Relaxed structures from a DFT study of BH3 adsorbed on bare Rh(111)

They can include metastable forms and reference structures, such as a clean host or a free molecule. Learned potentials proposed many of the starting structures, and made any amorphous part.

A slab (BH3Rh64), relaxed in rev-vdW-DF2 with the first 32 atoms held:
68
Lattice="10.7806 0 0 -5.3903 9.3363 0 0 0 23.1426" pbc="T T F"
Rh 0 1.556 5.031
Rh 2.696 1.556 5.031
Rh 5.39 1.556 5.031
Rh 8.086 1.556 5.031
Rh -1.347 3.89 5.031
Rh 1.347 3.89 5.031
Rh 4.043 3.89 5.031
Rh 6.737 3.89 5.031
Rh -2.696 6.224 5.031
Rh 0 6.224 5.031
Rh 2.696 6.224 5.031
Rh 5.39 6.224 5.031
Rh -4.043 8.559 5.031
Rh -1.347 8.559 5.031
Rh 1.347 8.559 5.031
Rh 4.043 8.559 5.031
Rh 1.347 0.778 7.232
Rh 4.043 0.778 7.232
Rh 6.737 0.778 7.232
Rh 9.433 0.778 7.232
Rh 0 3.112 7.232
Rh 2.696 3.112 7.232
Rh 5.39 3.112 7.232
Rh 8.086 3.112 7.232
Rh -1.347 5.447 7.232
Rh 1.347 5.447 7.232
Rh 4.043 5.447 7.232
Rh 6.738 5.447 7.232
Rh -2.696 7.78 7.232
Rh 0 7.78 7.232
Rh 2.696 7.78 7.232
Rh 5.39 7.78 7.232
Rh 2.694 0.013 9.412
Rh 5.382 0.014 9.408
Rh 8.078 0.004 9.393
Rh 10.777 0.004 9.394
Rh 1.354 2.335 9.408
Rh 4.036 2.338 9.385
Rh 6.721 2.334 9.407
Rh 9.427 2.335 9.397
Rh 0.003 4.667 9.388
Rh 2.698 4.663 9.408
Rh 5.378 4.662 9.412
Rh 8.074 4.668 9.389
Rh -1.354 7.012 9.39
Rh 1.344 7.007 9.397
Rh 4.037 7.003 9.395
Rh 6.728 7.008 9.393
Rh 2.644 1.537 11.643
Rh 5.433 1.532 11.646
Rh -0.024 1.558 11.562
Rh 8.095 1.56 11.563
Rh -1.357 3.897 11.555
Rh 1.304 3.915 11.554
Rh 4.034 3.944 11.643
Rh 6.761 3.91 11.553
Rh -2.7 6.227 11.555
Rh -0.011 6.229 11.555
Rh 2.681 6.244 11.562
Rh 5.388 6.241 11.56
Rh -1.353 8.528 11.553
Rh 1.349 8.548 11.563
Rh -4.058 8.552 11.56
Rh 4.037 8.562 11.56
B 4.037 2.337 13.007
H 2.946 1.714 13.415
H 5.124 1.71 13.418
H 4.031 3.594 13.415

A slab (BH3Rh64), relaxed in vdW-DF2 with the first 32 atoms held:
68
Lattice="11.1738 0 0 -5.5869 9.6768 0 0 0 23.9867" pbc="T T F"
Rh 0 1.612 5.214
Rh 2.794 1.612 5.214
Rh 5.587 1.612 5.214
Rh 8.381 1.612 5.214
Rh -1.396 4.032 5.214
Rh 1.396 4.032 5.214
Rh 4.19 4.032 5.214
Rh 6.983 4.032 5.214
Rh -2.794 6.451 5.214
Rh 0 6.451 5.214
Rh 2.794 6.451 5.214
Rh 5.587 6.451 5.214
Rh -4.19 8.871 5.214
Rh -1.396 8.871 5.214
Rh 1.396 8.871 5.214
Rh 4.19 8.871 5.214
Rh 1.396 0.806 7.495
Rh 4.19 0.806 7.495
Rh 6.983 0.806 7.495
Rh 9.777 0.806 7.495
Rh 0 3.226 7.495
Rh 2.794 3.226 7.495
Rh 5.587 3.226 7.495
Rh 8.381 3.226 7.495
Rh -1.396 5.645 7.495
Rh 1.396 5.645 7.495
Rh 4.19 5.645 7.495
Rh 6.983 5.645 7.495
Rh -2.794 8.064 7.495
Rh 0 8.064 7.495
Rh 2.794 8.064 7.495
Rh 5.587 8.064 7.495
Rh -0.002 0.004 9.733
Rh 8.373 0.004 9.732
Rh 4.185 2.422 9.72
Rh 9.772 2.42 9.735
Rh 0.005 4.835 9.724
Rh 8.368 4.838 9.725
Rh -1.403 7.269 9.725
Rh 1.394 7.262 9.735
Rh 4.185 7.257 9.733
Rh 6.974 7.263 9.731
Rh 2.794 0.018 9.756
Rh 5.579 0.018 9.751
Rh 1.408 2.417 9.751
Rh 6.964 2.417 9.751
Rh 2.801 4.829 9.752
Rh 5.571 4.829 9.756
Rh -0.024 1.615 11.982
Rh 8.39 1.618 11.982
Rh -1.407 4.04 11.973
Rh 1.345 4.062 11.969
Rh 7.015 4.057 11.967
Rh -2.798 6.454 11.973
Rh -0.012 6.456 11.973
Rh 2.779 6.471 11.982
Rh 5.585 6.468 11.98
Rh -1.403 8.831 11.967
Rh -4.206 8.863 11.98
Rh 1.397 8.859 11.982
Rh 4.184 8.874 11.979
Rh 2.745 1.596 12.075
Rh 5.624 1.591 12.079
Rh 4.18 4.082 12.075
B 4.183 2.423 13.511
H 3.126 1.817 13.899
H 5.238 1.814 13.9
H 4.18 3.642 13.899

A slab (BH3Rh64), relaxed in RPBE with the first 32 atoms held:
68
Lattice="10.8985 0 0 -5.4492 9.4384 0 0 0 23.3956" pbc="T T F"
Rh 0 1.573 5.086
Rh 2.725 1.573 5.086
Rh 5.449 1.573 5.086
Rh 8.174 1.573 5.086
Rh -1.362 3.933 5.086
Rh 1.362 3.933 5.086
Rh 4.087 3.933 5.086
Rh 6.811 3.933 5.086
Rh -2.725 6.292 5.086
Rh 0 6.292 5.086
Rh 2.725 6.292 5.086
Rh 5.449 6.292 5.086
Rh -4.087 8.652 5.086
Rh -1.362 8.652 5.086
Rh 1.362 8.652 5.086
Rh 4.087 8.652 5.086
Rh 1.362 0.786 7.311
Rh 4.087 0.786 7.311
Rh 6.811 0.786 7.311
Rh 9.536 0.786 7.311
Rh 0 3.146 7.311
Rh 2.725 3.146 7.311
Rh 5.449 3.146 7.311
Rh 8.174 3.146 7.311
Rh -1.362 5.506 7.311
Rh 1.362 5.506 7.311
Rh 4.087 5.506 7.311
Rh 6.811 5.506 7.311
Rh -2.725 7.865 7.311
Rh 0 7.865 7.311
Rh 2.725 7.865 7.311
Rh 5.449 7.865 7.311
Rh -0.003 0.004 9.494
Rh 2.724 0.015 9.513
Rh 5.441 0.015 9.508
Rh 8.166 0.005 9.493
Rh 1.369 2.36 9.509
Rh 4.08 2.363 9.482
Rh 6.794 2.359 9.508
Rh 9.53 2.36 9.497
Rh 0.004 4.717 9.488
Rh 2.728 4.713 9.509
Rh 5.436 4.712 9.513
Rh 8.161 4.719 9.489
Rh -1.368 7.09 9.489
Rh 1.359 7.084 9.497
Rh 4.081 7.079 9.494
Rh 6.801 7.085 9.493
Rh -0.024 1.575 11.684
Rh 8.183 1.577 11.684
Rh -1.372 3.94 11.676
Rh 1.315 3.96 11.675
Rh 6.838 3.955 11.674
Rh -2.729 6.295 11.676
Rh -0.011 6.297 11.676
Rh 2.711 6.312 11.684
Rh 5.447 6.309 11.683
Rh -4.103 8.646 11.682
Rh -1.369 8.618 11.674
Rh 1.363 8.642 11.684
Rh 4.08 8.656 11.681
Rh 2.674 1.555 11.774
Rh 5.489 1.55 11.778
Rh 4.078 3.985 11.774
B 4.08 2.363 13.136
H 2.992 1.74 13.549
H 4.075 3.618 13.549
H 5.166 1.737 13.551
